Relaxed structures: P42/mnm CoF2(100) on Pnma YScO3(001)

3 cells of CoF2(100) on 1 of YScO3(001), with [01-1] along [100]; the film is strained by +2.6% and −0.6% in the plane and −1.4% along its normal. The learned potential PET-MAD placed the film on the substrate, for up to three pairs of terminations. DFT then relaxed up to 6 Å on each side of the interface, with the rest of the substrate held and the rest of the film rigid, and the same atoms of each slab alone.

The interface (24 Co, 48 F, 42 O, 14 Sc and 14 Y atoms), relaxed in r2SCAN+rVV10:
142
Lattice="5.7148 0 0 0 7.8883 0 0 0 50.4" pbc="T T F"
O 2.092 0.181 6.888
O 2.09 3.762 6.884
O 0.326 5.915 7.153
Y 3.076 1.974 7.624
Sc 0.224 3.983 7.669
Y 2.609 5.918 7.656
Sc 0.224 7.848 7.674
O 5.346 1.972 7.92
O 4.062 4.486 8.741
O 4.067 7.343 8.743
O 1.082 4.363 9.431
O 1.086 7.458 9.431
O 2.532 1.971 9.699
Y 5.357 5.912 10.209
Sc 2.9 3.961 10.376
Sc 2.902 7.87 10.376
Y 0.382 1.973 10.486
O 3.196 5.916 11.077
O 4.611 0.572 11.416
O 4.612 3.376 11.415
O 1.756 0.532 12.048
O 1.756 3.413 12.048
O 0.326 5.916 12.371
Y 3.221 1.972 12.971
Sc 0 0 13.073
Sc 0 3.944 13.073
Y 2.494 5.916 13.176
O 5.389 1.972 13.776
O 3.959 4.476 14.099
O 3.959 7.357 14.099
O 1.102 4.476 14.757
O 1.102 7.357 14.757
O 2.531 1.972 15.08
Y 5.351 5.916 15.68
Sc 2.857 0 15.782
Sc 2.857 3.944 15.782
Y 0.364 1.972 15.884
O 3.183 5.916 16.484
O 4.613 0.532 16.807
O 4.613 3.413 16.807
O 1.756 0.532 17.465
O 1.756 3.413 17.465
O 0.326 5.916 17.788
Y 3.221 1.972 18.388
Sc 0 0 18.49
Sc 0 3.944 18.49
Y 2.494 5.916 18.593
O 5.389 1.972 19.192
O 3.959 4.476 19.516
O 3.959 7.357 19.516
O 1.111 4.498 20.149
O 1.091 7.376 20.171
O 2.531 1.966 20.499
Y 5.34 5.927 21.064
Sc 2.836 3.936 21.175
Sc 2.836 7.879 21.215
Y 0.37 1.912 21.318
O 3.176 5.907 21.873
O 4.595 3.363 22.195
O 4.586 0.518 22.259
O 1.694 0.548 22.856
O 1.748 3.435 22.876
O 0.297 5.898 23.168
Y 3.252 1.971 23.765
Sc 5.649 3.952 23.823
Y 2.496 5.845 23.973
Sc 5.615 7.851 23.973
O 5.462 1.966 24.631
O 3.882 4.369 24.786
O 3.785 7.475 24.842
F 1.16 7.061 25.392
F 0.936 4.416 25.565
F 2.47 1.888 25.766
Co 0.625 2.434 26.397
Co 4.476 5.029 26.472
Co 2.699 7.834 26.467
F 2.855 5.916 27.272
F 0.974 0.701 27.435
F 4.774 3.271 27.374
F 5.647 5.931 27.773
F 3.856 0.675 27.862
F 1.826 3.26 27.877
Co 3.54 2.491 28.749
Co 1.634 5.099 28.678
Co 5.496 7.749 28.766
F 3.336 4.338 29.609
F 1.454 6.91 29.615
F 5.215 1.686 29.676
F 2.374 1.675 30.124
F 0.472 4.32 30.106
F 4.294 6.941 30.121
Co 0.701 2.485 31.021
Co 4.511 5.114 31.021
Co 2.606 7.744 31.021
F 0.921 0.66 31.931
F 4.731 3.29 31.931
F 2.826 5.919 31.931
F 3.777 0.659 32.397
F 1.872 3.289 32.397
F 5.682 5.918 32.397
Co 3.558 2.483 33.304
Co 1.653 5.113 33.304
Co 5.463 7.742 33.304
F 5.242 1.678 34.213
F 3.338 4.308 34.213
F 1.433 6.937 34.213
F 2.384 1.678 34.676
F 0.479 4.308 34.676
F 4.289 6.937 34.676
Co 0.701 2.485 35.586
Co 4.511 5.114 35.586
Co 2.606 7.744 35.586
F 0.921 0.66 36.496
F 4.731 3.29 36.496
F 2.826 5.919 36.496
F 3.777 0.659 36.962
F 1.872 3.289 36.962
F 5.682 5.918 36.962
Co 3.558 2.483 37.869
Co 1.653 5.113 37.869
Co 5.463 7.742 37.869
F 5.255 1.689 38.77
F 3.35 4.319 38.77
F 1.445 6.948 38.77
F 2.393 1.699 39.273
F 0.488 4.328 39.273
F 4.298 6.958 39.273
Co 0.695 2.485 40.176
Co 4.505 5.115 40.176
Co 2.6 7.744 40.176
F 0.881 0.628 41.059
F 4.691 3.258 41.059
F 2.786 5.887 41.059
F 3.683 0.612 41.638
F 1.778 3.241 41.638
F 5.587 5.871 41.638
Co 3.629 2.481 42.533
Co 1.724 5.111 42.533
Co 5.534 7.74 42.533
F 5.039 1.472 43.473
F 3.134 4.102 43.473
F 1.229 6.731 43.473

The strained slab of P42/mnm CoF2(100) alone (24 Co and 48 F atoms), relaxed in r2SCAN+rVV10:
72
Lattice="5.7148 0 0 0 7.8883 0 0 0 32" pbc="T T F"
F 2.183 1.462 6.972
F 0.276 4.092 6.972
F 4.088 6.721 6.972
Co 0.763 2.457 7.918
Co 4.572 5.086 7.919
Co 2.669 7.715 7.918
F 0.836 0.586 8.814
F 4.645 3.215 8.813
F 2.74 5.846 8.816
F 3.737 0.616 9.395
F 1.831 3.244 9.395
F 5.641 5.875 9.396
Co 3.54 2.469 10.279
Co 1.634 5.098 10.279
Co 5.445 7.728 10.279
F 5.235 1.677 11.171
F 3.329 4.307 11.172
F 1.423 6.935 11.173
F 2.375 1.673 11.681
F 0.469 4.302 11.679
F 4.279 6.931 11.679
Co 0.686 2.472 12.578
Co 4.495 5.101 12.578
Co 2.591 7.731 12.578
F 0.905 0.647 13.488
F 4.715 3.277 13.488
F 2.81 5.906 13.488
F 3.762 0.646 13.953
F 1.857 3.276 13.953
F 5.667 5.905 13.953
Co 3.542 2.47 14.861
Co 1.637 5.1 14.861
Co 5.447 7.729 14.861
F 5.227 1.665 15.77
F 3.322 4.294 15.77
F 1.417 6.924 15.77
F 2.369 1.665 16.233
F 0.464 4.295 16.233
F 4.274 6.924 16.233
Co 0.686 2.472 17.143
Co 4.495 5.101 17.143
Co 2.591 7.731 17.143
F 0.905 0.647 18.053
F 4.715 3.277 18.053
F 2.81 5.906 18.053
F 3.762 0.646 18.519
F 1.857 3.276 18.519
F 5.667 5.905 18.519
Co 3.542 2.47 19.426
Co 1.637 5.1 19.426
Co 5.447 7.729 19.426
F 5.24 1.676 20.327
F 3.335 4.306 20.327
F 1.43 6.935 20.327
F 2.378 1.686 20.83
F 0.473 4.315 20.83
F 4.283 6.944 20.83
Co 0.679 2.472 21.733
Co 4.489 5.102 21.733
Co 2.584 7.731 21.733
F 0.866 0.615 22.616
F 4.676 3.245 22.616
F 2.771 5.874 22.616
F 3.667 0.599 23.195
F 1.762 3.228 23.195
F 5.572 5.858 23.195
Co 3.614 2.468 24.089
Co 1.709 5.097 24.089
Co 5.519 7.727 24.089
F 5.024 1.459 25.029
F 3.119 4.089 25.029
F 1.214 6.718 25.029
